Relaxed structures: Pnma TcP3(100) on P21 HfZrO4(001) [ferroelectric hafnia (100)]

5 cells of TcP3(100) on 3 of HfZrO4(001), with [001] along [100]; the film is strained by −1.8% and −2.2% in the plane and +1.0% along its normal. The learned potential PET-MAD placed the film on the substrate, for up to three pairs of terminations. DFT then relaxed up to 6 Å on each side of the interface, with the rest of the substrate held and the rest of the film rigid, and the same atoms of each slab alone.

The interface (24 Hf, 96 O, 90 P, 30 Tc and 24 Zr atoms), relaxed in r2SCAN+rVV10:
264
Lattice="5.0394 0 0 0 15.181 0 0 0 57.6" pbc="T T F"
O 5.006 1.251 7.026
O 5.006 6.311 7.026
O 5.006 11.371 7.026
O 2.551 3.938 7.2
O 2.551 8.998 7.2
O 2.551 14.058 7.2
Zr 3.819 2.526 7.983
Zr 3.819 7.587 7.983
Zr 3.819 12.647 7.983
Zr 1.22 0.051 8.134
Zr 1.22 5.111 8.134
Zr 1.22 10.171 8.134
O 2.286 1.614 8.836
O 2.286 6.674 8.836
O 2.286 11.734 8.836
O 4.958 3.786 9.107
O 4.958 8.847 9.107
O 4.958 13.907 9.107
O 4.916 1.265 9.63
O 4.916 6.325 9.63
O 4.916 11.386 9.63
O 2.312 4.186 9.954
O 2.312 9.246 9.954
O 2.312 14.306 9.954
Hf 1.201 2.529 10.561
Hf 1.201 7.589 10.561
Hf 1.201 12.649 10.561
Hf 3.86 0.02 10.878
Hf 3.86 5.081 10.878
Hf 3.86 10.141 10.878
O 2.828 1.747 11.455
O 2.828 6.807 11.455
O 2.828 11.868 11.455
O 0.189 3.791 11.864
O 0.189 8.852 11.864
O 0.189 13.912 11.864
O 0.182 1.266 12.181
O 0.182 6.327 12.181
O 0.182 11.387 12.181
O 2.894 4.362 12.667
O 2.894 9.422 12.667
O 2.894 14.483 12.667
Zr 3.859 2.51 13.198
Zr 3.859 7.57 13.198
Zr 3.859 12.63 13.198
Zr 1.175 5.04 13.528
Zr 1.175 10.1 13.528
Zr 1.175 15.16 13.528
O 2.14 1.832 14.058
O 2.14 6.892 14.058
O 2.14 11.953 14.058
O 4.842 3.784 14.601
O 4.842 8.844 14.601
O 4.842 13.904 14.601
O 4.833 1.252 14.771
O 4.833 6.313 14.771
O 4.833 11.373 14.771
O 2.173 4.335 15.296
O 2.173 9.395 15.296
O 2.173 14.456 15.296
Hf 1.164 2.516 15.818
Hf 1.164 7.576 15.818
Hf 1.164 12.637 15.818
Hf 3.871 5.046 16.154
Hf 3.871 10.106 16.154
Hf 3.871 15.167 16.154
O 2.862 1.805 16.676
O 2.862 6.865 16.676
O 2.862 11.925 16.676
O 0.202 3.782 17.201
O 0.202 8.843 17.201
O 0.202 13.903 17.201
O 0.193 1.254 17.371
O 0.193 6.314 17.371
O 0.193 11.374 17.371
O 2.895 4.362 17.914
O 2.895 9.422 17.914
O 2.895 14.483 17.914
Zr 3.86 2.51 18.444
Zr 3.86 7.57 18.444
Zr 3.86 12.63 18.444
Zr 1.176 5.04 18.775
Zr 1.176 10.1 18.775
Zr 1.176 15.16 18.775
O 2.141 1.832 19.305
O 2.141 6.892 19.305
O 2.141 11.953 19.305
O 4.843 3.784 19.848
O 4.843 8.844 19.848
O 4.843 13.904 19.848
O 4.834 1.252 20.018
O 4.834 6.313 20.018
O 4.834 11.373 20.018
O 2.174 4.335 20.543
O 2.174 9.395 20.543
O 2.174 14.456 20.543
Hf 1.165 2.516 21.065
Hf 1.165 7.576 21.065
Hf 1.165 12.637 21.065
Hf 3.872 5.046 21.401
Hf 3.872 10.106 21.401
Hf 3.872 15.167 21.401
O 2.863 1.805 21.923
O 2.863 6.865 21.923
O 2.863 11.925 21.923
O 0.198 3.783 22.417
O 0.22 8.874 22.405
O 0.187 13.916 22.393
O 0.214 6.341 22.648
O 0.176 1.248 22.679
O 0.192 11.386 22.683
O 2.88 4.3 23.128
O 2.899 9.385 23.166
O 2.884 14.482 23.204
Zr 3.805 2.453 23.729
Zr 3.951 7.639 23.701
Zr 3.891 12.674 23.726
Zr 1.179 4.996 23.956
Zr 1.218 10.158 24.033
Zr 1.172 0.001 24.071
O 2.106 1.812 24.643
O 2.24 11.912 24.647
O 2.464 6.648 24.72
O 4.798 3.788 24.967
O 0.018 8.817 24.992
O 0.003 13.794 24.951
O 0.013 6.344 25.314
O 4.782 1.231 25.46
O 4.926 11.315 25.484
O 2.099 4.246 25.693
O 2.37 9.263 25.763
O 2.238 14.469 25.921
Hf 3.688 5.218 26.288
Hf 1.374 7.634 26.339
Hf 1.032 2.636 26.374
Hf 1.235 12.693 26.359
Hf 3.785 10.175 26.822
Hf 3.533 0.316 27.002
O 2.762 2.147 27.261
O 2.789 11.832 27.308
O 2.722 6.528 27.352
O 0.002 4.276 27.464
O 4.785 8.297 27.494
O 4.897 13.872 27.517
P 0.552 10.787 28.732
P 0.51 1.364 28.763
P 0.657 4.574 29.007
P 0.429 7.973 28.981
P 0.558 13.827 28.993
Tc 2.044 6.431 29.472
Tc 2.139 2.82 29.581
Tc 2.152 12.257 29.596
Tc 2.125 9.342 29.685
Tc 2.2 15.177 29.709
P 3.666 4.62 30.026
P 3.905 1.495 30.128
P 3.89 10.754 30.061
P 3.727 7.813 30.196
P 3.836 13.729 30.205
P 1.181 3.111 31.646
P 1.146 6.201 31.616
P 1.189 9.243 31.75
P 1.222 12.237 31.699
P 1.223 0.084 31.775
P 4.675 4.654 32.022
P 4.748 1.589 32.145
P 4.717 7.714 32.144
P 4.728 10.746 32.123
P 4.764 13.745 32.173
P 2.066 3.148 33.707
P 2.064 6.167 33.686
P 2.059 9.212 33.748
P 2.078 12.243 33.727
P 2.065 0.098 33.763
Tc 3.739 1.616 34.239
Tc 3.739 4.652 34.239
Tc 3.739 7.688 34.239
Tc 3.739 10.724 34.239
Tc 3.739 13.761 34.239
P 0.369 0.115 35.117
P 0.369 3.151 35.117
P 0.369 6.187 35.117
P 0.369 9.223 35.117
P 0.369 12.259 35.117
P 2.886 1.628 36.447
P 2.886 4.664 36.447
P 2.886 7.7 36.447
P 2.886 10.736 36.447
P 2.886 13.772 36.447
Tc 1.218 0.096 37.321
Tc 1.218 3.132 37.321
Tc 1.218 6.168 37.321
Tc 1.218 9.204 37.321
Tc 1.218 12.24 37.321
P 4.578 1.615 37.837
P 4.578 4.651 37.837
P 4.578 7.687 37.837
P 4.578 10.723 37.837
P 4.578 13.76 37.837
P 2.194 0.07 39.461
P 2.194 3.106 39.461
P 2.194 6.142 39.461
P 2.194 9.178 39.461
P 2.194 12.214 39.461
P 3.703 1.59 39.854
P 3.703 4.626 39.854
P 3.703 7.662 39.854
P 3.703 10.698 39.854
P 3.703 13.734 39.854
P 1.32 0.044 41.48
P 1.32 3.08 41.48
P 1.32 6.117 41.48
P 1.32 9.153 41.48
P 1.32 12.189 41.48
Tc 4.683 1.568 41.991
Tc 4.683 4.604 41.991
Tc 4.683 7.641 41.991
Tc 4.683 10.677 41.991
Tc 4.683 13.713 41.991
P 3.015 0.03 42.868
P 3.015 3.066 42.868
P 3.015 6.102 42.868
P 3.015 9.139 42.868
P 3.015 12.175 42.868
P 0.495 1.549 44.197
P 0.495 4.585 44.197
P 0.495 7.621 44.197
P 0.495 10.657 44.197
P 0.495 13.693 44.197
Tc 2.162 0.053 45.075
Tc 2.162 3.089 45.075
Tc 2.162 6.126 45.075
Tc 2.162 9.162 45.075
Tc 2.162 12.198 45.075
P 3.839 1.568 45.586
P 3.839 4.604 45.586
P 3.839 7.64 45.586
P 3.839 10.676 45.586
P 3.839 13.712 45.586
P 1.219 0.047 47.212
P 1.219 3.083 47.212
P 1.219 6.119 47.212
P 1.219 9.155 47.212
P 1.219 12.191 47.212
P 4.746 1.566 47.599
P 4.746 4.602 47.599
P 4.746 7.639 47.599
P 4.746 10.675 47.599
P 4.746 13.711 47.599
P 2.084 0.048 49.259
P 2.084 3.084 49.259
P 2.084 6.12 49.259
P 2.084 9.156 49.259
P 2.084 12.193 49.259
Tc 3.821 1.568 49.599
Tc 3.821 4.604 49.599
Tc 3.821 7.64 49.599
Tc 3.821 10.677 49.599
Tc 3.821 13.713 49.599
P 0.35 0.047 50.55
P 0.35 3.083 50.55
P 0.35 6.119 50.55
P 0.35 9.156 50.55
P 0.35 12.192 50.55

The strained slab of Pnma TcP3(100) alone (90 P and 30 Tc atoms), relaxed in r2SCAN+rVV10:
120
Lattice="5.0394 0 0 0 15.181 0 0 0 35.84" pbc="T T F"
P 0.479 1.555 6.956
P 0.479 4.591 6.955
P 0.479 7.627 6.956
P 0.479 10.664 6.956
P 0.479 13.7 6.956
Tc 2.079 0.037 7.976
Tc 2.079 3.073 7.976
Tc 2.079 6.109 7.976
Tc 2.079 9.146 7.976
Tc 2.079 12.182 7.976
P 3.814 1.555 8.341
P 3.815 4.591 8.341
P 3.814 7.627 8.341
P 3.815 10.664 8.341
P 3.814 13.7 8.341
P 1.152 0.036 9.982
P 1.152 3.072 9.982
P 1.152 6.109 9.982
P 1.152 9.145 9.982
P 1.152 12.181 9.982
P 4.674 1.554 10.373
P 4.674 4.59 10.373
P 4.674 7.627 10.373
P 4.674 10.663 10.373
P 4.674 13.699 10.373
P 2.044 0.038 12.003
P 2.044 3.075 12.003
P 2.044 6.111 12.003
P 2.044 9.147 12.003
P 2.044 12.183 12.003
Tc 3.717 1.553 12.502
Tc 3.717 4.589 12.502
Tc 3.717 7.625 12.502
Tc 3.717 10.662 12.502
Tc 3.717 13.698 12.502
P 0.347 0.052 13.379
P 0.347 3.088 13.379
P 0.347 6.124 13.379
P 0.347 9.16 13.379
P 0.347 12.197 13.379
P 2.865 1.565 14.709
P 2.865 4.601 14.709
P 2.865 7.637 14.709
P 2.865 10.673 14.709
P 2.865 13.71 14.709
Tc 1.197 0.033 15.583
Tc 1.197 3.069 15.583
Tc 1.197 6.105 15.583
Tc 1.197 9.141 15.583
Tc 1.197 12.178 15.583
P 4.557 1.552 16.099
P 4.557 4.588 16.099
P 4.557 7.625 16.099
P 4.557 10.661 16.099
P 4.557 13.697 16.099
P 2.172 0.007 17.723
P 2.172 3.043 17.723
P 2.172 6.079 17.723
P 2.172 9.116 17.723
P 2.172 12.152 17.723
P 3.681 1.527 18.116
P 3.681 4.563 18.116
P 3.681 7.599 18.116
P 3.681 10.635 18.116
P 3.681 13.672 18.116
P 1.298 3.018 19.741
P 1.298 6.054 19.741
P 1.298 9.09 19.741
P 1.298 12.126 19.741
P 1.298 15.162 19.741
Tc 4.661 1.506 20.253
Tc 4.661 4.542 20.253
Tc 4.661 7.578 20.253
Tc 4.661 10.614 20.253
Tc 4.661 13.65 20.253
P 2.993 3.003 21.13
P 2.993 6.04 21.13
P 2.993 9.076 21.13
P 2.993 12.112 21.13
P 2.993 15.148 21.13
P 0.473 1.486 22.459
P 0.473 4.522 22.459
P 0.473 7.558 22.459
P 0.473 10.595 22.459
P 0.473 13.631 22.459
Tc 2.14 3.027 23.337
Tc 2.14 6.063 23.337
Tc 2.14 9.099 23.337
Tc 2.14 12.135 23.337
Tc 2.14 15.171 23.337
P 3.817 1.505 23.848
P 3.817 4.541 23.848
P 3.817 7.577 23.848
P 3.817 10.613 23.848
P 3.817 13.65 23.848
P 1.198 3.02 25.474
P 1.198 6.056 25.474
P 1.198 9.093 25.474
P 1.198 12.129 25.474
P 1.198 15.165 25.474
P 4.724 1.503 25.861
P 4.724 4.54 25.861
P 4.724 7.576 25.861
P 4.724 10.612 25.861
P 4.724 13.648 25.861
P 2.062 3.021 27.521
P 2.062 6.057 27.521
P 2.062 9.094 27.521
P 2.062 12.13 27.521
P 2.062 15.166 27.521
Tc 3.799 1.505 27.861
Tc 3.799 4.541 27.861
Tc 3.799 7.578 27.861
Tc 3.799 10.614 27.861
Tc 3.799 13.65 27.861
P 0.328 3.02 28.812
P 0.328 6.057 28.812
P 0.328 9.093 28.812
P 0.328 12.129 28.812
P 0.328 15.165 28.812

The interface (24 Hf, 96 O, 90 P, 30 Tc and 24 Zr atoms), relaxed in r2SCAN+rVV10:
264
Lattice="5.0394 0 0 0 15.181 0 0 0 57.6" pbc="T T F"
O 0.007 1.216 7.035
O 0.007 6.276 7.035
O 0.007 11.337 7.035
O 2.485 3.902 7.225
O 2.485 8.962 7.225
O 2.485 14.022 7.225
Hf 1.207 2.496 7.964
Hf 1.207 7.556 7.964
Hf 1.207 12.617 7.964
Hf 3.809 0.032 8.147
Hf 3.809 5.092 8.147
Hf 3.809 10.152 8.147
O 2.71 1.572 8.831
O 2.71 6.633 8.831
O 2.71 11.693 8.831
O 0.101 3.769 9.072
O 0.101 8.83 9.072
O 0.101 13.89 9.072
O 0.096 1.246 9.618
O 0.096 6.306 9.618
O 0.096 11.366 9.618
O 2.776 4.206 9.96
O 2.776 9.267 9.96
O 2.776 14.327 9.96
Zr 3.832 2.51 10.575
Zr 3.832 7.57 10.575
Zr 3.832 12.63 10.575
Zr 1.189 0.005 10.866
Zr 1.189 5.065 10.866
Zr 1.189 10.126 10.866
O 2.172 1.769 11.456
O 2.172 6.83 11.456
O 2.172 11.89 11.456
O 4.861 3.786 11.89
O 4.861 8.846 11.89
O 4.861 13.906 11.89
O 4.843 1.26 12.194
O 4.843 6.321 12.194
O 4.843 11.381 12.194
O 2.172 4.335 12.673
O 2.172 9.395 12.673
O 2.172 14.456 12.673
Hf 1.163 2.516 13.194
Hf 1.163 7.576 13.194
Hf 1.163 12.637 13.194
Hf 3.87 5.046 13.53
Hf 3.87 10.106 13.53
Hf 3.87 15.167 13.53
O 2.861 1.805 14.052
O 2.861 6.865 14.052
O 2.861 11.925 14.052
O 0.201 3.782 14.578
O 0.201 8.843 14.578
O 0.201 13.903 14.578
O 0.192 1.254 14.747
O 0.192 6.314 14.747
O 0.192 11.374 14.747
O 2.894 4.362 15.29
O 2.894 9.422 15.29
O 2.894 14.483 15.29
Zr 3.859 2.51 15.821
Zr 3.859 7.57 15.821
Zr 3.859 12.63 15.821
Zr 1.175 5.04 16.151
Zr 1.175 10.1 16.151
Zr 1.175 15.16 16.151
O 2.14 1.832 16.681
O 2.14 6.892 16.681
O 2.14 11.953 16.681
O 4.842 3.784 17.224
O 4.842 8.844 17.224
O 4.842 13.904 17.224
O 4.833 1.252 17.394
O 4.833 6.313 17.394
O 4.833 11.373 17.394
O 2.173 4.335 17.919
O 2.173 9.395 17.919
O 2.173 14.456 17.919
Hf 1.164 2.516 18.441
Hf 1.164 7.576 18.441
Hf 1.164 12.637 18.441
Hf 3.871 5.046 18.777
Hf 3.871 10.106 18.777
Hf 3.871 15.167 18.777
O 2.862 1.805 19.299
O 2.862 6.865 19.299
O 2.862 11.925 19.299
O 0.202 3.782 19.824
O 0.202 8.843 19.824
O 0.202 13.903 19.824
O 0.193 1.254 19.994
O 0.193 6.314 19.994
O 0.193 11.374 19.994
O 2.895 4.362 20.537
O 2.895 9.422 20.537
O 2.895 14.483 20.537
Zr 3.86 2.51 21.067
Zr 3.86 7.57 21.067
Zr 3.86 12.63 21.067
Zr 1.176 5.04 21.398
Zr 1.176 10.1 21.398
Zr 1.176 15.16 21.398
O 2.141 1.832 21.928
O 2.141 6.892 21.928
O 2.141 11.953 21.928
O 4.847 3.803 22.429
O 4.846 8.853 22.428
O 4.851 13.918 22.388
O 4.823 1.276 22.665
O 4.851 6.321 22.727
O 4.812 11.38 22.683
O 2.206 4.303 23.183
O 2.185 9.369 23.154
O 2.207 14.387 23.157
Hf 1.107 2.573 23.705
Hf 1.179 7.593 23.741
Hf 1.176 12.62 23.682
Hf 3.859 10.09 24.036
Hf 3.857 15.177 23.978
Hf 3.859 5.078 24.075
O 2.652 1.66 24.673
O 2.778 6.766 24.673
O 2.691 11.77 24.759
O 0.192 13.954 24.848
O 0.135 3.816 25.02
O 0.142 8.844 24.983
O 0.054 1.298 25.294
O 0.114 11.408 25.304
O 0.13 6.334 25.458
O 2.812 9.242 25.732
O 2.834 4.238 25.855
O 3.066 14.467 25.853
Zr 1.283 0.07 26.44
Zr 3.715 2.49 26.353
Zr 3.873 7.652 26.447
Zr 4.041 12.781 26.433
Zr 1.41 10.378 26.509
Zr 1.293 5.15 26.743
O 0.855 13.518 27.138
O 2.246 6.86 27.348
O 2.335 1.527 27.425
O 5.025 9.212 27.507
O 2.668 11.494 27.451
O 0.218 3.373 27.552
P 4.601 0.206 28.752
P 4.571 5.981 28.761
P 4.631 12.239 28.933
P 4.567 3.26 29.027
P 4.359 9.205 29.047
Tc 2.906 7.406 29.519
Tc 2.96 1.643 29.63
Tc 2.905 4.584 29.737
Tc 2.924 11.001 29.693
Tc 2.977 13.874 29.697
P 1.248 0.146 30.145
P 1.165 6.074 30.134
P 1.331 9.183 30.052
P 1.28 3.132 30.247
P 1.257 12.389 30.243
P 3.861 1.632 31.738
P 3.857 7.675 31.65
P 3.876 10.748 31.727
P 3.878 13.813 31.737
P 3.846 4.661 31.78
P 0.365 9.2 32.053
P 0.344 0.139 32.156
P 0.309 3.147 32.197
P 0.317 6.174 32.154
P 0.316 12.281 32.191
P 2.978 7.706 33.719
P 2.975 1.629 33.758
P 2.986 4.666 33.778
P 2.987 10.724 33.758
P 2.975 13.78 33.756
Tc 1.308 0.114 34.269
Tc 1.308 3.15 34.269
Tc 1.308 6.186 34.269
Tc 1.308 9.223 34.269
Tc 1.308 12.259 34.269
P 4.679 1.615 35.146
P 4.679 4.651 35.146
P 4.679 7.688 35.146
P 4.679 10.724 35.146
P 4.679 13.76 35.146
P 2.161 0.102 36.477
P 2.161 3.138 36.477
P 2.161 6.175 36.477
P 2.161 9.211 36.477
P 2.161 12.247 36.477
Tc 3.829 1.634 37.35
Tc 3.829 4.67 37.35
Tc 3.829 7.707 37.35
Tc 3.829 10.743 37.35
Tc 3.829 13.779 37.35
P 0.469 0.115 37.867
P 0.469 3.151 37.867
P 0.469 6.187 37.867
P 0.469 9.223 37.867
P 0.469 12.26 37.867
P 2.853 1.66 39.49
P 2.853 4.696 39.49
P 2.853 7.732 39.49
P 2.853 10.769 39.49
P 2.853 13.805 39.49
P 1.344 0.14 39.883
P 1.344 3.176 39.883
P 1.344 6.213 39.883
P 1.344 9.249 39.883
P 1.344 12.285 39.883
P 3.727 1.685 41.509
P 3.727 4.722 41.509
P 3.727 7.758 41.509
P 3.727 10.794 41.509
P 3.727 13.83 41.509
Tc 0.364 0.161 42.021
Tc 0.364 3.198 42.021
Tc 0.364 6.234 42.021
Tc 0.364 9.27 42.021
Tc 0.364 12.306 42.021
P 2.033 1.7 42.898
P 2.033 4.736 42.898
P 2.033 7.772 42.898
P 2.033 10.808 42.898
P 2.033 13.845 42.898
P 4.553 0.181 44.227
P 4.553 3.217 44.227
P 4.553 6.253 44.227
P 4.553 9.29 44.227
P 4.553 12.326 44.227
Tc 2.885 1.677 45.104
Tc 2.885 4.713 45.104
Tc 2.885 7.749 45.104
Tc 2.885 10.785 45.104
Tc 2.885 13.821 45.104
P 1.208 0.162 45.615
P 1.208 3.198 45.615
P 1.208 6.234 45.615
P 1.208 9.271 45.615
P 1.208 12.307 45.615
P 3.828 1.683 47.241
P 3.828 4.719 47.241
P 3.828 7.755 47.241
P 3.828 10.791 47.241
P 3.828 13.828 47.241
P 0.301 0.164 47.628
P 0.301 3.2 47.628
P 0.301 6.236 47.628
P 0.301 9.272 47.628
P 0.301 12.308 47.628
P 2.963 1.682 49.288
P 2.963 4.718 49.288
P 2.963 7.754 49.288
P 2.963 10.791 49.288
P 2.963 13.827 49.288
Tc 1.227 0.162 49.628
Tc 1.227 3.198 49.628
Tc 1.227 6.234 49.628
Tc 1.227 9.27 49.628
Tc 1.227 12.307 49.628
P 4.698 1.683 50.58
P 4.698 4.719 50.58
P 4.698 7.755 50.58
P 4.698 10.791 50.58
P 4.698 13.828 50.58
